Relaxed point defects in LaPt3 (Pm-3m)

Each is one defect in a periodic cell, named by the atoms that it adds and removes. Nearby atoms may have rearranged, and its site needn't be the most stable one. Unless it was free, the lattice is the bulk crystal's, which may come from another functional.

One Pt vacancy (La12Pt35), relaxed in r2SCAN:
47
Lattice="4.2141 8.4282 4.2141 4.2141 4.2141 -8.4282 -8.4282 4.2141 4.2141" pbc="T T T"
Pt 2.513 6.905 -6.271
La 0.208 8.46 -4.399
La 4.29 8.48 -4.311
Pt -2.208 6.493 -4.194
Pt 6.371 10.652 -3.991
Pt 2.069 10.705 -3.872
Pt 2.091 6.309 -3.601
Pt 2.074 3.947 -2.199
Pt -0.285 6.316 -2.177
Pt -1.989 8.519 -2.218
Pt 2.137 8.623 -2.083
Pt 4.264 10.508 -2.072
Pt -2.589 11.231 -2.137
Pt 2.005 12.755 -2.053
Pt 4.09 14.641 -2.084
Pt 6.178 12.658 -2.01
Pt 0.029 10.421 -1.93
Pt 2.022 6.238 -0.813
Pt -2.248 6.378 -0.315
La -4.215 8.614 -0.169
La -0.132 12.674 -0.054
La -0.107 4.138 0.03
La 4.21 8.375 0.013
La 4.119 12.609 0.019
La -4.003 4.047 0.101
Pt 2.029 10.493 0.069
La -0.127 0.329 0.224
La 0.015 8.157 0.236
Pt -1.983 10.41 0.291
Pt 1.65 5.833 1.876
Pt -4.226 6.399 1.919
Pt 2.024 12.593 2.047
Pt -1.61 5.665 2.117
Pt -4.013 10.541 2.121
Pt 0.074 10.515 2.126
Pt 4.149 10.52 2.062
Pt -0.046 14.759 2.092
Pt 2.195 8.526 2.187
Pt -2.036 12.618 2.199
Pt -2.248 8.374 2.287
Pt -6.267 6.195 3.863
La 0.032 8.39 4.147
Pt -2.09 10.483 4.236
Pt -2.01 14.662 4.161
La -4.458 8.475 4.444
Pt -2.059 12.575 6.267
Pt -4.179 10.723 6.52
